Relaxed structures: Fm-3m Ir(100) on Pm-3m YAg(100)

9 cells of Ir(100) on 5 of YAg(100), with [01-1] along [012]; the film is strained by −0.7% and −0.7% in the plane and +0.6% along its normal. The learned potential PET-MAD placed the film on the substrate, for up to three pairs of terminations. DFT then relaxed up to 6 Å on each side of the interface, with the rest of the substrate held and the rest of the film rigid, and the same atoms of each slab alone.

The interface (Ag20Ir63Y20), relaxed in r2SCAN+rVV10:
103
Lattice="3.61 7.22 0 -7.22 3.61 0 0 0 40.32" pbc="T T F"
Ag -1.803 1.807 6.993
Ag -5.413 5.417 6.993
Ag -1.803 5.417 6.993
Ag 1.807 5.417 6.993
Ag -1.803 9.027 6.993
Y -3.61 3.607 8.704
Y 0 3.607 8.704
Y -3.61 7.218 8.704
Y 0 7.218 8.704
Y -3.61 10.827 8.704
Ag -1.802 1.808 10.528
Ag -5.412 5.418 10.528
Ag -1.802 5.418 10.528
Ag 1.808 5.418 10.528
Ag -1.802 9.028 10.528
Y 0 0 12.311
Y -3.61 3.61 12.311
Y 0 3.61 12.311
Y -3.61 7.22 12.311
Y 0 7.22 12.311
Ag -1.805 1.805 14.116
Ag -5.415 5.415 14.116
Ag -1.805 5.415 14.116
Ag 1.805 5.415 14.116
Ag -1.805 9.025 14.116
Y 0 0.001 15.883
Y -3.594 3.598 16.002
Y 0.013 3.626 16.002
Y -3.624 7.205 16.002
Y -0.015 7.234 16.001
Ag -1.699 1.747 17.639
Ag -5.472 5.309 17.638
Ag 1.862 5.523 17.637
Ag -1.91 9.083 17.635
Ag -1.805 5.417 17.651
Y -7.218 3.608 19.59
Y -3.25 3.395 19.721
Y 0.219 3.972 19.721
Y -3.829 6.863 19.721
Y -0.359 7.442 19.72
Ir -2.396 1.211 21.923
Ir 2.405 4.83 21.923
Ir -6.015 6.011 21.924
Ir -1.214 9.631 21.923
Ir -1.234 3.605 21.976
Ir -3.621 4.849 21.976
Ir 0.011 5.992 21.976
Ir -2.376 7.236 21.976
Ir 0 0.006 22.117
Ir -3.033 3.006 23.845
Ir 0.609 4.192 23.845
Ir -1.805 5.421 23.831
Ir -4.219 6.649 23.845
Ir -0.576 7.835 23.845
Ir -0.606 1.831 23.865
Ir -5.395 4.221 23.864
Ir 1.785 6.62 23.864
Ir -3.004 9.011 23.864
Ir 0 0.006 25.805
Ir -2.405 1.21 25.801
Ir -4.816 2.411 25.801
Ir 1.205 2.41 25.801
Ir -1.208 3.621 25.796
Ir -3.605 4.824 25.796
Ir 2.405 4.821 25.801
Ir -0.005 6.018 25.796
Ir -2.402 7.22 25.796
Ir -0.602 1.811 27.735
Ir -3.008 3.014 27.735
Ir -5.415 4.218 27.735
Ir 0.602 4.218 27.735
Ir -1.805 5.421 27.735
Ir -4.212 6.624 27.735
Ir 1.805 6.624 27.735
Ir -0.602 7.828 27.735
Ir -3.008 9.031 27.735
Ir 0 0.004 29.676
Ir -2.407 1.208 29.676
Ir -4.814 2.411 29.676
Ir 1.203 2.411 29.676
Ir -1.204 3.614 29.676
Ir -3.61 4.817 29.676
Ir 2.406 4.817 29.676
Ir 0 6.021 29.676
Ir -2.407 7.224 29.676
Ir -0.601 1.808 31.611
Ir -3.007 3.011 31.611
Ir -5.414 4.214 31.611
Ir 0.603 4.214 31.611
Ir -1.804 5.418 31.611
Ir -4.211 6.621 31.611
Ir 1.806 6.621 31.611
Ir -0.601 7.824 31.611
Ir -3.007 9.028 31.611
Ir -2.403 1.205 33.45
Ir -4.81 2.408 33.45
Ir -7.217 3.612 33.45
Ir -1.2 3.612 33.45
Ir -3.607 4.815 33.45
Ir -6.013 6.018 33.45
Ir 0.003 6.018 33.45
Ir -2.403 7.222 33.45
Ir -4.81 8.425 33.45

The strained slab of Fm-3m Ir(100) alone (Ir63), relaxed in r2SCAN+rVV10:
63
Lattice="3.61 7.22 0 -7.22 3.61 0 0 0 25.6" pbc="T T F"
Ir 0.001 0.009 7.056
Ir -2.406 1.213 7.056
Ir -4.812 2.416 7.056
Ir 1.204 2.416 7.056
Ir -1.203 3.62 7.056
Ir -3.609 4.823 7.056
Ir 2.407 4.823 7.056
Ir 0.001 6.026 7.056
Ir -2.406 7.229 7.056
Ir -0.601 1.815 8.914
Ir -3.007 3.018 8.914
Ir -5.414 4.221 8.914
Ir 0.603 4.221 8.914
Ir -1.804 5.425 8.914
Ir -4.211 6.628 8.914
Ir 1.806 6.628 8.914
Ir -0.601 7.831 8.914
Ir -3.007 9.035 8.914
Ir 0.001 0.01 10.85
Ir 2.408 4.823 10.85
Ir -2.406 1.213 10.85
Ir -4.812 2.417 10.85
Ir 1.204 2.416 10.85
Ir -1.202 3.62 10.85
Ir -3.609 4.823 10.85
Ir 0.001 6.027 10.85
Ir -2.406 7.23 10.85
Ir -0.601 1.816 12.8
Ir -3.008 3.019 12.8
Ir -5.415 4.222 12.8
Ir 0.602 4.222 12.8
Ir -1.805 5.426 12.8
Ir -4.211 6.629 12.8
Ir 1.805 6.629 12.8
Ir -0.601 7.832 12.8
Ir -3.008 9.036 12.8
Ir 0 0.009 14.74
Ir -2.406 1.212 14.74
Ir -4.813 2.416 14.74
Ir 1.203 2.415 14.74
Ir -1.203 3.619 14.74
Ir -3.61 4.822 14.74
Ir 2.407 4.822 14.74
Ir 0 6.026 14.74
Ir -2.406 7.229 14.74
Ir -0.6 1.812 16.676
Ir -3.007 3.016 16.676
Ir -5.414 4.219 16.676
Ir 0.603 4.219 16.676
Ir -1.804 5.422 16.676
Ir -4.21 6.626 16.676
Ir 1.806 6.626 16.676
Ir -0.6 7.829 16.676
Ir -3.007 9.032 16.676
Ir 0.004 0.006 18.515
Ir -2.403 1.21 18.515
Ir -4.81 2.413 18.515
Ir 1.207 2.413 18.515
Ir -1.2 3.616 18.515
Ir -3.606 4.82 18.515
Ir 2.41 4.82 18.515
Ir 0.004 6.023 18.515
Ir -2.403 7.226 18.515

The interface (Ag20Ir63Y20), relaxed in r2SCAN+rVV10:
103
Lattice="3.61 7.22 0 -7.22 3.61 0 0 0 40.32" pbc="T T F"
Y -7.216 3.613 7.43
Y -3.606 3.613 7.43
Y 0.004 3.613 7.43
Y -3.606 7.223 7.43
Y 0.004 7.223 7.43
Ag -1.803 1.808 9.082
Ag -5.413 5.418 9.082
Ag -1.803 5.418 9.082
Ag 1.807 5.418 9.082
Ag -1.803 9.028 9.082
Y 0 0 10.953
Y -3.61 3.61 10.953
Y 0 3.61 10.953
Y -3.61 7.22 10.953
Y 0 7.22 10.953
Ag -1.805 1.805 12.75
Ag -5.415 5.415 12.75
Ag -1.805 5.415 12.75
Ag 1.805 5.415 12.75
Ag -1.805 9.025 12.75
Y 0 0 14.555
Y -3.61 3.61 14.555
Y 0 3.61 14.555
Y -3.61 7.22 14.555
Y 0 7.22 14.555
Ag -1.62 1.652 16.417
Ag -5.607 5.572 16.415
Ag -1.645 5.604 16.418
Ag -1.953 8.837 16.41
Ag 1.798 5.423 16.593
Y -3.613 3.618 17.302
Y 0.233 3.353 18.741
Y -3.346 7.467 18.741
Y -0.251 0.284 18.769
Y -0.274 6.984 18.761
Ag -2.465 2.051 19.314
Ag -2.047 4.773 19.313
Ag -4.773 5.19 19.309
Ag -1.579 9.681 19.308
Ag 1.804 5.419 19.529
Ir -0.029 4.825 21.438
Ir -4.816 7.201 21.439
Ir 1.206 7.257 21.438
Ir -3.583 9.634 21.44
Ir -1.145 2.443 21.495
Ir -3.612 3.621 21.468
Ir -6.076 4.797 21.498
Ir -2.434 6.087 21.496
Ir -1.178 8.375 21.496
Ir -3.008 1.815 23.341
Ir -5.416 3.017 23.342
Ir -1.806 4.223 23.341
Ir -4.213 5.425 23.343
Ir 1.804 5.425 23.318
Ir -0.598 6.622 23.35
Ir -0.609 0.607 23.35
Ir 0.607 3.023 23.35
Ir -3.014 7.837 23.35
Ir -1.207 2.414 25.284
Ir -3.611 3.62 25.297
Ir -6.015 4.826 25.284
Ir 0.003 4.819 25.287
Ir -2.405 6.024 25.284
Ir -4.81 7.235 25.287
Ir 1.198 7.226 25.287
Ir -1.207 8.436 25.284
Ir -3.616 9.641 25.287
Ir -0.603 0.612 27.229
Ir -3.009 1.815 27.229
Ir -5.416 3.018 27.229
Ir 0.601 3.018 27.229
Ir -1.806 4.222 27.229
Ir -4.213 5.425 27.229
Ir 1.804 5.425 27.229
Ir -0.603 6.628 27.229
Ir -3.009 7.832 27.229
Ir -1.205 2.415 29.169
Ir -3.611 3.618 29.169
Ir -6.018 4.822 29.169
Ir -0.001 4.822 29.169
Ir -2.408 6.025 29.169
Ir -4.815 7.228 29.169
Ir 1.202 7.228 29.169
Ir -1.205 8.432 29.169
Ir -3.611 9.635 29.169
Ir -0.602 0.608 31.105
Ir -3.009 1.812 31.105
Ir -5.415 3.015 31.105
Ir 0.601 3.015 31.105
Ir -1.805 4.218 31.105
Ir -4.212 5.422 31.105
Ir 1.805 5.422 31.105
Ir -0.602 6.625 31.105
Ir -3.009 7.828 31.105
Ir -1.201 2.412 32.944
Ir -3.608 3.616 32.944
Ir -6.015 4.819 32.944
Ir 0.002 4.819 32.944
Ir -2.404 6.022 32.944
Ir -4.811 7.226 32.944
Ir 1.205 7.226 32.944
Ir -1.201 8.429 32.944
Ir -3.608 9.632 32.944
